Relaxed structures from a DFT study of Y in place of Hf paired with a vacancy of O at the 180° domain wall on (100) in polar orthorhombic (Pca21) HfO2

They can include metastable forms and reference structures, such as a clean host or a free molecule. Learned potentials proposed many of the starting structures, and made any amorphous part.

The defect with the wall at one place (Hf63O127Y, charge +1), relaxed in r2SCAN+rVV10:
191
Lattice="5.0433 5.0175 0 -5.0433 5.0175 0 -0.0796 -0.0986 41.7542" pbc="T T T"
Hf 0.087 4.922 0.187
Hf 0.086 9.939 0.187
O -2.812 5.769 0.615
O 2.231 5.768 0.614
O -1.251 3.401 1.261
O -1.251 8.419 1.261
O 1.267 3.586 1.369
O 1.267 8.603 1.369
O -0.49 5.801 1.95
O -0.491 0.783 1.95
Hf -2.419 4.88 2.449
Hf 2.624 4.88 2.449
Hf 0.055 2.557 2.789
Hf 0.055 7.575 2.789
O -3.098 6.617 3.246
O 1.945 6.617 3.246
O -1.183 3.935 3.857
O 3.86 3.935 3.857
O -3.711 3.918 3.982
O 1.332 3.918 3.982
O -0.606 1.578 4.534
O -0.606 6.595 4.533
Hf -2.453 2.553 5.046
Hf -2.452 7.57 5.045
Hf 0.072 4.88 5.393
Hf 0.072 9.897 5.393
O -3.128 5.856 5.886
O 1.915 5.856 5.886
O -1.192 3.507 6.449
O -1.192 8.525 6.449
O 1.329 3.51 6.595
O 1.329 8.527 6.595
O -0.607 0.838 7.152
O -0.607 5.855 7.152
Hf -2.453 4.882 7.654
Hf 2.591 4.882 7.654
Hf 0.069 2.552 7.998
Hf 0.069 7.57 7.998
O -3.127 6.598 8.502
O 1.916 6.598 8.502
O -1.195 3.922 9.058
O 3.849 3.922 9.058
O -3.717 3.928 9.197
O 1.326 3.928 9.197
O -0.597 1.586 9.783
O -0.597 6.604 9.783
Hf -2.455 2.554 10.261
Hf -2.455 7.571 10.26
Hf 0.073 4.877 10.603
Hf 0.073 9.895 10.603
O -3.102 5.83 11.093
O 1.941 5.83 11.093
O -1.206 3.532 11.674
O -1.205 8.549 11.674
O 1.314 3.485 11.78
O 1.314 8.502 11.78
O -0.51 0.792 12.449
O -0.51 5.809 12.449
Hf -2.465 4.893 12.859
Hf 2.578 4.894 12.858
Hf 0.089 2.571 13.189
Hf 0.089 7.589 13.189
O -2.832 6.736 13.593
O 2.21 6.736 13.593
O -1.305 3.798 14.339
O 3.738 3.798 14.34
O -3.826 4.134 14.335
O 1.217 4.134 14.335
O 0.227 1.722 15.083
O 0.226 6.739 15.083
Hf 2.339 2.574 15.457
Hf 2.339 7.592 15.457
Hf -0.143 4.895 15.786
Hf 4.9 4.895 15.787
O -2.099 5.816 16.231
O 2.944 5.817 16.231
O 1.121 3.492 16.89
O 1.121 8.509 16.891
O -1.403 3.534 17.004
O -1.403 8.552 17.005
O 0.493 0.815 17.585
O 0.493 5.832 17.584
Hf -2.681 4.885 18.044
Hf 2.363 4.885 18.044
Hf -0.15 2.56 18.385
Hf -0.15 7.577 18.386
O -2.006 6.604 18.899
O 3.038 6.602 18.901
O -3.93 3.929 19.475
O 1.113 3.928 19.474
O -1.411 3.927 19.621
O 3.632 3.927 19.624
O 0.526 1.585 20.176
O 0.526 6.602 20.175
Hf 2.368 2.552 20.65
Hf 2.37 7.571 20.65
Hf -0.146 4.883 20.994
Hf 4.897 4.886 20.994
O -1.986 5.866 21.534
O 3.057 5.869 21.538
O 1.113 3.517 22.076
O 1.114 8.537 22.078
O -1.408 3.507 22.238
O -1.41 8.533 22.239
O 0.536 0.844 22.793
O 0.538 5.867 22.787
Hf -2.668 4.889 23.262
Hf 2.371 4.886 23.26
Hf -0.146 2.553 23.608
Hf -0.146 7.583 23.598
O -1.979 6.593 24.155
O 3.068 6.574 24.176
O -3.929 3.922 24.688
O 1.114 3.913 24.676
O -1.411 3.931 24.837
O 3.64 3.938 24.868
O 0.531 1.572 25.439
O 0.549 6.596 25.394
Hf 2.379 2.546 25.88
Hf 2.364 7.57 25.861
Hf -0.143 4.902 26.19
Hf 4.891 4.871 26.246
O -1.959 5.885 26.782
O 3.092 5.903 26.867
O 1.109 3.538 27.265
O 1.094 8.529 27.29
O -1.44 3.53 27.399
O -1.427 8.525 27.467
O 0.557 5.81 28.04
O 0.567 0.847 28.142
Hf 2.379 4.839 28.536
Hf -2.657 4.889 28.524
Hf -0.24 2.601 28.686
Hf -0.156 7.536 28.843
O -1.997 6.54 29.443
O 3.287 6.461 29.518
O -3.891 3.838 29.872
O 1.086 3.549 29.96
O -1.387 3.897 30.031
O 3.613 3.857 30.023
O 0.585 6.504 30.579
Hf -2.68 2.552 31.174
Hf 2.548 2.61 31.243
Hf -0.138 4.838 31.498
Y 4.899 4.897 31.473
O -2.006 5.812 31.95
O 2.951 5.868 32.048
O 1.154 3.491 32.508
O 1.165 8.451 32.613
O -1.365 3.492 32.677
O -1.37 8.521 32.715
O 0.656 0.955 33.185
O 0.468 5.803 33.259
Hf -2.64 4.869 33.786
Hf 2.37 4.901 33.802
Hf -0.124 2.552 34.142
Hf -0.109 7.553 34.155
O -1.96 6.587 34.614
O 3.083 6.592 34.624
O -3.912 3.946 35.176
O 1.126 3.917 35.165
O -1.39 3.925 35.317
O 3.655 3.919 35.308
O 0.547 1.569 35.866
O 0.576 6.583 35.869
Hf 2.392 2.55 36.394
Hf -2.644 2.563 36.41
Hf 4.911 4.882 36.75
Hf -0.131 4.882 36.752
O -1.973 5.855 37.23
O 3.069 5.857 37.232
O 1.128 3.513 37.777
O 1.128 8.529 37.785
O -1.396 3.504 37.913
O -1.399 8.518 37.906
O 0.517 0.819 38.513
O 0.513 5.836 38.514
Hf -2.637 4.876 39.011
Hf 2.406 4.873 39.007
Hf -0.166 2.55 39.348
Hf -0.168 7.57 39.347
O -2.101 6.656 39.813
O 2.943 6.655 39.812
O -3.848 3.842 40.399
O 1.195 3.841 40.397
O -1.327 4.036 40.503
O 3.716 4.036 40.501
O 0.216 6.676 41.15
O 0.216 1.658 41.151
Hf -2.669 2.506 41.61
Hf 2.374 2.507 41.611

The defect with the wall at one place (Hf63O127Y, charge +1), relaxed in r2SCAN+rVV10:
191
Lattice="5.0433 5.0175 0 -5.0433 5.0175 0 -0.0796 -0.0986 41.7542" pbc="T T T"
Hf -4.936 4.935 0.143
Hf 0.107 4.935 0.143
O -2.775 5.784 0.606
O 2.268 5.784 0.605
O -1.233 3.405 1.252
O -1.233 8.422 1.253
O 1.288 3.6 1.358
O 1.288 8.618 1.359
O -0.459 0.786 1.944
O -0.458 5.803 1.944
Hf -2.39 4.889 2.407
Hf 2.653 4.889 2.407
Hf 0.079 2.568 2.744
Hf 0.079 7.585 2.746
O -3.072 6.621 3.244
O 1.972 6.622 3.242
O -1.157 3.939 3.844
O 3.886 3.939 3.845
O -3.684 3.928 3.978
O 1.359 3.928 3.975
O -0.58 1.587 4.528
O -0.58 6.604 4.527
Hf -2.423 2.557 5.004
Hf -2.425 7.575 5.004
Hf 0.098 4.885 5.352
Hf 0.098 9.906 5.351
O -3.107 5.872 5.891
O 1.936 5.869 5.887
O -1.164 3.519 6.434
O -1.165 8.539 6.436
O 1.357 3.511 6.593
O 1.359 8.537 6.595
O -0.587 0.847 7.148
O -0.588 5.87 7.142
Hf -2.421 4.89 7.615
Hf 2.618 4.893 7.617
Hf 0.093 2.557 7.964
Hf 0.094 7.587 7.953
O -3.119 6.578 8.53
O 1.928 6.597 8.51
O -1.166 3.918 9.032
O 3.877 3.926 9.045
O -3.692 3.942 9.223
O 1.359 3.934 9.192
O -0.6 6.6 9.75
O -0.582 1.576 9.795
Hf -2.431 2.55 10.235
Hf -2.416 7.573 10.216
Hf 0.091 4.906 10.545
Hf -4.944 4.875 10.601
O 1.906 5.889 11.137
O -3.144 5.906 11.222
O -1.162 3.541 11.62
O -1.146 8.533 11.645
O 1.387 3.534 11.754
O 1.375 8.528 11.822
O -0.61 5.813 12.396
O -0.619 0.85 12.497
Hf -2.431 4.843 12.891
Hf 2.604 4.893 12.879
Hf 0.186 2.605 13.04
Hf 0.103 7.54 13.197
O 1.944 6.543 13.798
O -3.339 6.465 13.872
O 3.838 3.841 14.227
O -1.139 3.552 14.316
O -3.666 3.86 14.378
O 1.334 3.9 14.386
O -0.639 6.508 14.934
Hf -2.417 7.573 15.528
Hf -2.602 2.613 15.598
Y -4.953 4.9 15.828
Hf 0.084 4.841 15.851
O 1.95 5.815 16.305
O -3.005 5.872 16.403
O -1.209 3.495 16.863
O 1.311 3.496 17.033
O -1.219 8.455 16.967
O 1.316 8.525 17.071
O -0.713 0.96 17.536
O -0.524 5.807 17.612
Hf 2.585 4.873 18.141
Hf -2.424 4.906 18.157
Hf 0.067 2.556 18.496
Hf 0.053 7.556 18.509
O -3.14 6.595 18.979
O 1.903 6.59 18.968
O -1.182 3.921 19.52
O 3.856 3.95 19.53
O -3.711 3.921 19.665
O 1.334 3.927 19.673
O -0.604 1.571 20.217
O -0.633 6.586 20.22
Hf -2.45 2.552 20.75
Hf 2.585 2.565 20.767
Hf -4.963 4.885 21.102
Hf 0.079 4.886 21.104
O -3.122 5.858 21.582
O 1.919 5.856 21.581
O -1.184 3.513 22.13
O -1.184 8.529 22.137
O 1.334 3.515 22.281
O 1.337 8.528 22.275
O -0.59 0.838 22.854
O -0.587 5.855 22.855
Hf -2.442 4.88 23.365
Hf 2.601 4.883 23.369
Hf 0.087 2.554 23.71
Hf 0.089 7.574 23.709
O -3.085 6.626 24.17
O 1.959 6.628 24.171
O -1.188 3.906 24.749
O 3.856 3.908 24.751
O -3.712 3.95 24.861
O 1.331 3.949 24.863
O -0.491 1.624 25.524
O -0.491 6.642 25.524
Hf -2.446 2.546 25.966
Hf -2.446 7.563 25.965
Hf -4.928 4.866 26.296
Hf 0.115 4.867 26.295
O -2.814 5.718 26.671
O 2.229 5.719 26.671
O 1.239 3.306 27.418
O -1.282 3.643 27.415
O 1.238 8.324 27.418
O -1.282 8.66 27.415
O 0.247 0.704 28.162
O 0.246 5.722 28.162
Hf -2.674 4.869 28.563
Hf 2.369 4.869 28.563
Hf -0.12 2.547 28.894
Hf -0.12 7.565 28.894
O -2.075 6.649 29.304
O 2.968 6.649 29.304
O -3.897 3.955 29.974
O 1.146 3.955 29.974
O -1.378 3.909 30.081
O 3.666 3.909 30.081
O 0.52 1.611 30.661
O 0.52 6.629 30.661
Hf -2.654 2.562 31.15
Hf 2.389 2.562 31.15
Hf -0.125 4.886 31.492
Hf 4.918 4.886 31.492
O -1.982 5.854 31.971
O 3.061 5.855 31.971
O 1.139 3.513 32.557
O 1.139 8.531 32.557
O -1.384 3.518 32.697
O -1.384 8.536 32.697
O 0.55 0.842 33.252
O 0.55 5.86 33.252
Hf -2.646 4.889 33.754
Hf 2.397 4.889 33.755
Hf -0.122 2.559 34.099
Hf -0.122 7.577 34.099
O -1.967 6.602 34.603
O 3.076 6.602 34.603
O -3.902 3.93 35.16
O 1.141 3.93 35.16
O -1.381 3.934 35.306
O 3.662 3.934 35.306
O 0.556 1.585 35.869
O 0.556 6.603 35.869
Hf -2.644 2.56 36.361
Hf 2.4 2.56 36.361
Hf -0.118 4.887 36.708
Hf 4.925 4.887 36.708
O -1.963 5.864 37.221
O 3.08 5.863 37.221
O 1.143 3.523 37.773
O 1.143 8.54 37.773
O -1.385 3.506 37.899
O -1.385 8.523 37.899
O 0.53 0.823 38.509
O 0.53 5.84 38.509
Hf -2.622 4.883 38.965
Hf 2.421 4.883 38.965
Hf -0.146 2.561 39.305
Hf -0.146 7.578 39.305
O -2.074 6.657 39.805
O 2.969 6.657 39.805
O -3.831 3.855 40.388
O 1.212 3.855 40.387
O -1.313 4.04 40.494
O 3.73 4.039 40.495
O 0.249 1.672 41.141
O 0.249 6.689 41.141
Hf -2.648 2.519 41.567
Hf 2.395 2.52 41.567

The defect with the wall at one place (Hf63O127Y, charge +1), relaxed in r2SCAN+rVV10:
191
Lattice="5.0433 5.0175 0 -5.0433 5.0175 0 -0.0796 -0.0986 41.7542" pbc="T T T"
Hf 0.08 4.924 0.159
Hf 0.08 9.941 0.159
O -2.807 5.771 0.61
O 2.236 5.771 0.61
O -1.26 3.396 1.257
O -1.26 8.414 1.258
O 1.26 3.588 1.362
O 1.26 8.605 1.362
O -0.489 0.777 1.948
O -0.489 5.795 1.948
Hf -2.421 4.879 2.422
Hf 2.622 4.879 2.422
Hf 0.05 2.557 2.761
Hf 0.05 7.574 2.761
O -3.1 6.614 3.244
O 1.943 6.614 3.244
O -1.188 3.93 3.851
O 3.855 3.93 3.851
O -3.715 3.918 3.977
O 1.328 3.918 3.977
O -0.608 1.577 4.533
O -0.608 6.595 4.533
Hf -2.456 2.548 5.018
Hf -2.456 7.566 5.018
Hf 0.068 4.876 5.366
Hf 0.068 9.893 5.366
O -3.132 5.855 5.886
O 1.911 5.855 5.886
O -1.197 3.507 6.443
O -1.197 8.524 6.444
O 1.325 3.504 6.589
O 1.325 8.522 6.59
O -0.61 0.833 7.152
O -0.61 5.85 7.153
Hf -2.456 4.88 7.627
Hf 2.587 4.88 7.628
Hf 0.064 2.552 7.971
Hf 0.065 7.568 7.973
O -3.133 6.593 8.502
O 1.913 6.593 8.503
O -1.2 3.916 9.055
O 3.843 3.916 9.056
O -3.721 3.926 9.192
O 1.321 3.928 9.19
O -0.6 1.585 9.784
O -0.601 6.602 9.786
Hf -2.458 2.548 10.236
Hf -2.462 7.564 10.233
Hf 0.066 4.87 10.58
Hf 0.069 9.891 10.576
O -3.105 5.824 11.09
O 1.935 5.827 11.093
O -1.21 3.529 11.674
O -1.211 8.545 11.674
O 1.306 3.473 11.771
O 1.31 8.495 11.776
O -0.51 0.785 12.45
O -0.515 5.809 12.457
Hf -2.47 4.892 12.837
Hf 2.573 4.885 12.83
Hf 0.082 2.563 13.174
Hf 0.075 7.598 13.161
O -2.839 6.738 13.588
O 2.212 6.72 13.596
O -1.309 3.788 14.329
O -3.83 4.135 14.333
O 1.212 4.138 14.315
O 3.739 3.814 14.353
O 0.23 1.709 15.113
O 0.231 6.753 15.084
Hf 2.334 2.571 15.439
Hf 2.311 7.585 15.427
Hf -0.147 4.912 15.739
Hf 4.896 4.877 15.799
O -2.098 5.83 16.233
O 2.963 5.847 16.322
O 1.111 3.514 16.843
O -1.439 3.55 16.934
O 1.099 8.508 16.877
O -1.423 8.54 17
O 0.492 5.774 17.607
O 0.512 0.821 17.711
Hf 2.356 4.832 18.071
Hf -2.673 4.889 18.062
Hf -0.252 2.609 18.224
Hf -0.161 7.544 18.385
O 3.217 6.488 19.005
O -2.025 6.556 18.955
O -3.893 3.847 19.425
O 1.075 3.554 19.512
O -1.393 3.897 19.57
O 3.607 3.866 19.558
O 0.558 6.522 20.13
Hf 2.355 7.572 20.708
Hf 2.546 2.613 20.778
Hf -0.14 4.837 21.035
Y 4.904 4.89 21.017
O -2.012 5.812 21.48
O 2.953 5.869 21.572
O 1.156 3.49 22.049
O -1.366 3.495 22.216
O 1.165 8.45 22.157
O -1.372 8.521 22.255
O 0.659 0.956 22.722
O 0.472 5.803 22.795
Hf -2.638 4.87 23.325
Hf 2.37 4.903 23.337
Hf -0.119 2.554 23.677
Hf -0.106 7.553 23.693
O -1.953 6.584 24.153
O 3.09 6.59 24.16
O -3.909 3.948 24.714
O 1.13 3.92 24.703
O -1.388 3.92 24.861
O 3.658 3.915 24.852
O 0.558 1.568 25.393
O 0.588 6.58 25.396
Hf 2.398 2.548 25.935
Hf -2.637 2.561 25.952
Hf -0.127 4.884 26.287
Hf 4.914 4.884 26.284
O -1.958 5.862 26.771
O 3.083 5.864 26.772
O 1.132 3.509 27.312
O 1.133 8.525 27.319
O -1.387 3.518 27.479
O -1.389 8.532 27.473
O 0.563 0.847 28.011
O 0.56 5.864 28.012
Hf -2.65 4.883 28.556
Hf 2.394 4.88 28.552
Hf -0.129 2.547 28.894
Hf -0.13 7.566 28.893
O -1.966 6.591 29.386
O 3.079 6.59 29.385
O -3.915 3.923 29.931
O 1.129 3.922 29.929
O -1.392 3.918 30.091
O 3.651 3.919 30.09
O 0.557 1.568 30.628
O 0.556 6.586 30.628
Hf -2.653 2.551 31.162
Hf 2.39 2.552 31.163
Hf -0.134 4.884 31.503
Hf 4.91 4.884 31.503
O -1.97 5.859 32
O 3.074 5.859 32
O 1.125 3.511 32.544
O 1.125 8.528 32.545
O -1.396 3.512 32.704
O -1.396 8.529 32.703
O 0.551 0.845 33.246
O 0.55 5.862 33.246
Hf -2.656 4.881 33.771
Hf 2.387 4.881 33.771
Hf -0.139 2.549 34.112
Hf -0.139 7.566 34.113
O -1.976 6.592 34.614
O 3.067 6.592 34.614
O -3.921 3.92 35.159
O 1.122 3.92 35.158
O -1.399 3.924 35.313
O 3.644 3.924 35.313
O 0.542 1.572 35.869
O 0.542 6.589 35.869
Hf -2.662 2.552 36.377
Hf 2.381 2.552 36.377
Hf -0.139 4.88 36.723
Hf 4.904 4.88 36.723
O -1.983 5.854 37.227
O 3.06 5.854 37.227
O 1.119 3.514 37.776
O 1.119 8.531 37.776
O -1.408 3.498 37.905
O -1.408 8.516 37.905
O 0.508 0.816 38.512
O 0.508 5.834 38.512
Hf -2.645 4.874 38.981
Hf 2.398 4.874 38.981
Hf -0.172 2.551 39.32
Hf -0.172 7.569 39.32
O -2.101 6.65 39.81
O 2.942 6.65 39.81
O -3.857 3.844 40.392
O 1.187 3.844 40.392
O -1.337 4.031 40.499
O 3.706 4.031 40.499
O 0.22 1.66 41.145
O 0.22 6.678 41.145
Hf -2.676 2.508 41.583
Hf 2.368 2.508 41.583

The defect with the wall at one place (Hf63O127Y, charge +1), relaxed in r2SCAN+rVV10:
191
Lattice="5.0433 5.0175 0 -5.0433 5.0175 0 -0.0796 -0.0986 41.7542" pbc="T T T"
Hf 0.082 4.926 0.16
Hf 0.082 9.943 0.16
O -2.807 5.774 0.611
O 2.237 5.774 0.611
O -1.258 3.399 1.258
O -1.258 8.417 1.258
O 1.262 3.59 1.364
O 1.262 8.608 1.364
O -0.488 0.78 1.948
O -0.488 5.798 1.948
Hf -2.42 4.882 2.424
Hf 2.623 4.882 2.424
Hf 0.051 2.56 2.763
Hf 0.051 7.577 2.763
O -3.1 6.617 3.246
O 1.944 6.617 3.246
O -1.187 3.934 3.852
O 3.857 3.934 3.852
O -3.713 3.921 3.98
O 1.33 3.921 3.98
O -0.608 1.581 4.533
O -0.608 6.599 4.533
Hf -2.454 2.553 5.02
Hf -2.454 7.57 5.021
Hf 0.069 4.881 5.368
Hf 0.068 9.898 5.368
O -3.134 5.862 5.89
O 1.909 5.862 5.89
O -1.196 3.512 6.444
O -1.196 8.529 6.445
O 1.326 3.511 6.596
O 1.327 8.529 6.596
O -0.614 0.841 7.149
O -0.614 5.858 7.149
Hf -2.455 4.886 7.631
Hf 2.588 4.887 7.632
Hf 0.062 2.557 7.974
Hf 0.062 7.573 7.975
O -3.141 6.593 8.511
O 1.904 6.593 8.511
O -1.2 3.923 9.055
O 3.844 3.923 9.056
O -3.721 3.93 9.207
O 1.321 3.931 9.205
O -0.615 1.581 9.77
O -0.616 6.599 9.77
Hf -2.46 2.552 10.241
Hf -2.462 7.568 10.237
Hf 0.062 4.882 10.585
Hf 0.064 9.902 10.583
O -3.136 5.856 11.122
O 1.909 5.857 11.123
O -1.201 3.52 11.668
O -1.203 8.539 11.669
O 1.316 3.5 11.806
O 1.318 8.521 11.811
O -0.604 0.834 12.411
O -0.605 5.854 12.408
Hf 2.584 4.88 12.845
Hf -2.46 4.884 12.85
Hf 0.068 2.561 13.195
Hf 0.056 7.593 13.188
O -3.107 6.625 13.71
O 1.915 6.612 13.715
O -1.21 3.891 14.278
O 3.84 3.915 14.297
O -3.745 3.962 14.392
O 1.318 3.957 14.373
O -0.517 1.627 15.126
O -0.526 6.656 15.086
Hf -2.497 2.526 15.439
Hf -2.471 7.56 15.447
Hf -4.943 4.858 15.821
Hf 0.104 4.882 15.753
O -2.896 5.73 16.215
O 2.191 5.717 16.241
O 1.2 3.304 16.893
O -1.344 3.674 16.887
O 1.191 8.297 16.927
O -1.317 8.686 16.964
O 0.219 5.624 17.733
O 0.318 0.734 17.901
Hf 2.288 4.804 18.098
Hf -2.714 4.876 18.091
Hf -0.25 2.624 18.234
Hf -0.147 7.522 18.392
O -2.101 6.583 18.909
O 3.024 6.556 18.86
O 1.073 3.591 19.534
O -3.885 3.84 19.451
O 3.614 3.856 19.544
O -1.39 3.853 19.593
O 0.497 6.551 20.169
Hf 2.341 7.559 20.703
Hf 2.549 2.61 20.77
Hf -0.148 4.827 21.04
Y -0.121 9.886 21.01
O -2.039 5.796 21.459
O 2.955 5.845 21.521
O 1.156 3.471 22.051
O -1.368 3.492 22.223
O 1.169 8.437 22.166
O -1.368 8.51 22.251
O 0.643 0.936 22.732
O 0.476 5.79 22.796
Hf -2.643 4.862 23.325
Hf 2.375 4.891 23.326
Hf -0.118 2.547 23.675
Hf -0.103 7.545 23.693
O -1.953 6.576 24.147
O 3.083 6.582 24.145
O -3.906 3.942 24.717
O 1.137 3.916 24.698
O 3.66 3.908 24.847
O -1.385 3.909 24.863
O 0.557 1.565 25.395
O 0.586 6.576 25.398
Hf 2.399 2.543 25.933
Hf -2.636 2.554 25.95
Hf -0.126 4.877 26.284
Hf -0.126 9.896 26.282
O -1.958 5.856 26.768
O 3.084 5.857 26.768
O 1.135 3.503 27.31
O 1.136 8.519 27.318
O -1.385 3.513 27.478
O -1.387 8.527 27.471
O 0.563 0.841 28.01
O 0.561 5.858 28.011
Hf -2.648 4.878 28.554
Hf 2.395 4.875 28.55
Hf -0.127 2.542 28.893
Hf -0.129 7.561 28.892
O -1.964 6.587 29.384
O 3.079 6.586 29.383
O -3.913 3.919 29.93
O 1.131 3.918 29.927
O -1.39 3.914 30.09
O 3.653 3.915 30.088
O 0.558 1.565 30.627
O 0.558 6.583 30.627
Hf -2.652 2.548 31.161
Hf 2.392 2.549 31.162
Hf -0.132 4.881 31.502
Hf 4.911 4.88 31.503
O -1.968 5.856 31.999
O 3.075 5.856 31.999
O 1.127 3.508 32.543
O 1.127 8.525 32.544
O -1.394 3.51 32.703
O -1.394 8.527 32.703
O 0.552 0.843 33.245
O 0.551 5.86 33.245
Hf -2.655 4.879 33.77
Hf 2.388 4.879 33.77
Hf -0.137 2.547 34.112
Hf -0.137 7.564 34.112
O -1.975 6.59 34.613
O 3.068 6.59 34.613
O -3.92 3.919 35.158
O 1.124 3.919 35.158
O -1.397 3.922 35.313
O 3.646 3.923 35.313
O 0.543 1.571 35.869
O 0.543 6.589 35.869
Hf -2.661 2.552 36.377
Hf 2.382 2.552 36.377
Hf -0.138 4.88 36.723
Hf 4.906 4.879 36.723
O -1.982 5.854 37.227
O 3.061 5.854 37.227
O 1.121 3.514 37.776
O 1.121 8.531 37.776
O -1.406 3.498 37.905
O -1.406 8.516 37.905
O 0.509 0.817 38.512
O 0.509 5.834 38.512
Hf -2.644 4.875 38.982
Hf 2.399 4.875 38.981
Hf -0.171 2.552 39.321
Hf -0.171 7.569 39.321
O -2.1 6.651 39.81
O 2.943 6.651 39.81
O -3.855 3.845 40.392
O 1.188 3.845 40.392
O -1.336 4.033 40.5
O 3.707 4.033 40.5
O 0.22 1.662 41.146
O 0.22 6.68 41.146
Hf -2.674 2.51 41.584
Hf 2.369 2.51 41.584

The defect with the wall at one place (Hf63O127Y, charge +1), relaxed in r2SCAN+rVV10:
191
Lattice="5.0433 5.0175 0 -5.0433 5.0175 0 -0.0796 -0.0986 41.7542" pbc="T T T"
Hf -4.954 4.927 0.157
Hf 0.09 4.927 0.157
O -2.8 5.776 0.606
O 2.244 5.776 0.606
O -1.253 3.404 1.255
O -1.253 8.422 1.255
O 1.268 3.594 1.361
O 1.268 8.611 1.361
O -0.484 0.785 1.945
O -0.484 5.803 1.944
Hf -2.418 4.89 2.42
Hf 2.626 4.89 2.42
Hf 0.052 2.566 2.759
Hf 0.052 7.584 2.759
O -3.1 6.624 3.242
O 1.943 6.624 3.242
O -1.188 3.942 3.848
O 3.856 3.942 3.848
O -3.716 3.93 3.978
O 1.328 3.93 3.978
O -0.614 1.59 4.528
O -0.614 6.607 4.528
Hf -2.459 2.563 5.017
Hf -2.459 7.581 5.017
Hf 0.061 4.89 5.364
Hf 0.061 9.908 5.364
O -3.146 5.876 5.886
O 1.897 5.876 5.886
O -1.207 3.526 6.441
O -1.207 8.544 6.44
O 1.316 3.526 6.596
O 1.316 8.543 6.596
O -0.63 0.856 7.142
O -0.63 5.874 7.142
Hf -2.47 4.904 7.628
Hf 2.573 4.904 7.628
Hf 0.044 2.572 7.97
Hf 0.044 7.589 7.971
O -3.164 6.604 8.511
O 1.881 6.606 8.509
O 3.824 3.939 9.049
O -1.219 3.939 9.05
O -3.741 3.945 9.211
O 1.302 3.945 9.211
O -0.648 1.597 9.757
O -0.648 6.612 9.757
Hf -2.484 2.57 10.238
Hf 2.559 2.57 10.238
Hf 0.032 4.901 10.581
Hf 0.033 9.922 10.579
O -3.181 5.893 11.134
O 1.862 5.889 11.126
O -1.232 3.543 11.664
O -1.232 8.564 11.658
O 1.289 3.527 11.829
O 1.29 8.551 11.824
O -0.659 0.871 12.379
O -0.662 5.891 12.376
Hf -2.497 4.912 12.849
Hf 2.544 4.915 12.847
Hf 0.021 2.58 13.198
Hf 0.022 7.606 13.184
O 1.853 6.62 13.74
O -3.195 6.601 13.77
O -1.242 3.94 14.273
O 3.801 3.942 14.263
O -3.769 3.973 14.438
O 1.277 3.965 14.428
O -0.666 1.603 15.031
O -0.673 6.618 15
Hf -2.513 2.571 15.458
Hf 2.551 2.592 15.451
Hf 0.011 4.92 15.795
Hf 0.02 9.92 15.822
O 1.815 5.905 16.365
O -3.229 5.95 16.472
O -1.226 8.585 16.849
O -1.249 3.564 16.881
O 1.303 3.539 16.987
O 1.3 8.548 16.987
O -0.719 5.835 17.697
O -0.638 0.85 17.77
Hf -2.551 4.867 18.094
Hf 2.536 4.91 18.112
Hf 0.104 2.647 18.308
Hf 0.087 7.556 18.395
O 1.968 6.634 18.924
O -3.422 6.526 19.218
O 3.709 3.731 19.416
O -3.766 3.959 19.513
O -1.247 3.562 19.592
O 1.202 4.067 19.562
O -0.212 6.726 20.294
Hf -2.397 7.562 20.756
Hf 2.353 7.585 20.759
Y -0.008 9.921 21.002
Hf -0.129 4.825 21.053
O -2.163 5.66 21.445
O 3.016 5.838 21.395
O 1.216 3.365 22.034
O -1.31 3.49 22.237
O 1.204 8.397 22.197
O -1.311 8.542 22.268
O 0.567 5.775 22.744
O 0.61 0.836 22.837
Hf 2.439 4.851 23.297
Hf -2.621 4.838 23.352
Hf -0.065 2.519 23.671
Hf -0.07 7.532 23.693
O -1.909 6.556 24.126
O 3.109 6.557 24.115
O -3.869 3.905 24.738
O 1.194 3.904 24.677
O -1.34 3.874 24.868
O 3.705 3.88 24.857
O 0.599 1.558 25.419
O 0.619 6.544 25.385
Hf -2.599 2.523 25.944
Hf 2.44 2.527 25.935
Hf -0.085 4.852 26.28
Hf -0.084 9.876 26.285
O -1.918 5.834 26.759
O 3.122 5.831 26.763
O 1.177 3.486 27.307
O 1.177 8.492 27.319
O -1.346 3.49 27.477
O -1.348 8.507 27.475
O 0.601 0.818 28.017
O 0.596 5.838 28.008
Hf 2.432 4.857 28.55
Hf -2.609 4.856 28.551
Hf -0.092 2.522 28.891
Hf -0.091 7.541 28.891
O -1.93 6.568 29.382
O 3.114 6.568 29.381
O -3.877 3.902 29.929
O 1.165 3.9 29.924
O -1.355 3.896 30.089
O 3.687 3.897 30.088
O 0.59 1.55 30.63
O 0.593 6.565 30.626
Hf -2.62 2.534 31.16
Hf 2.423 2.534 31.16
Hf -0.102 4.865 31.5
Hf -0.102 9.883 31.501
O -1.938 5.842 31.998
O 3.105 5.842 31.998
O 1.156 3.495 32.541
O 1.156 8.511 32.542
O -1.366 3.496 32.702
O -1.366 8.514 32.701
O 0.579 0.83 33.245
O 0.578 5.848 33.245
Hf -2.628 4.868 33.768
Hf 2.415 4.868 33.768
Hf -0.112 2.535 34.11
Hf -0.112 7.553 34.11
O -1.951 6.581 34.612
O 3.092 6.581 34.612
O -3.896 3.91 35.156
O 1.147 3.91 35.156
O -1.373 3.913 35.31
O 3.67 3.913 35.31
O 0.565 1.563 35.868
O 0.565 6.581 35.868
Hf -2.64 2.546 36.374
Hf 2.403 2.546 36.374
Hf -0.118 4.873 36.721
Hf -0.118 9.89 36.721
O -1.963 5.848 37.226
O 3.08 5.848 37.226
O 1.139 3.509 37.774
O 1.139 8.527 37.774
O -1.389 3.494 37.902
O -1.389 8.511 37.902
O 0.524 0.813 38.511
O 0.523 5.83 38.511
Hf -2.629 4.872 38.979
Hf 2.414 4.872 38.979
Hf -0.157 2.549 39.318
Hf -0.156 7.566 39.318
O -2.09 6.651 39.808
O 2.953 6.651 39.808
O -3.845 3.846 40.39
O 1.199 3.846 40.39
O -1.325 4.032 40.496
O 3.719 4.032 40.496
O 0.228 1.664 41.145
O 0.229 6.682 41.145
Hf -2.665 2.512 41.58
Hf 2.378 2.513 41.58
